Relaxed crystal structures

TaSbAs (C2/m), relaxed in r2SCAN:
{"group": "C2/m", "cell": {"a": 9.892, "b": 3.535, "c": 8.111, "beta": 119.15}, "sites": [["Ta", "4i", 0.1475, 0, 0.1776], ["As", "4i", 0.4067, 0, 0.1035], ["Sb", "4i", 0.1479, 0, 0.535]]}

TaMoSb (P4/nmm), relaxed in r2SCAN:
{"group": "P4/nmm", "origin": 2, "cell": {"a": 4.365, "c": 6.371}, "sites": [["Ta", "2c", 0.25, 0.25, 0.7479], ["Mo", "2a", 0.75, 0.25, 0], ["Sb", "2c", 0.25, 0.25, 0.2896]]}
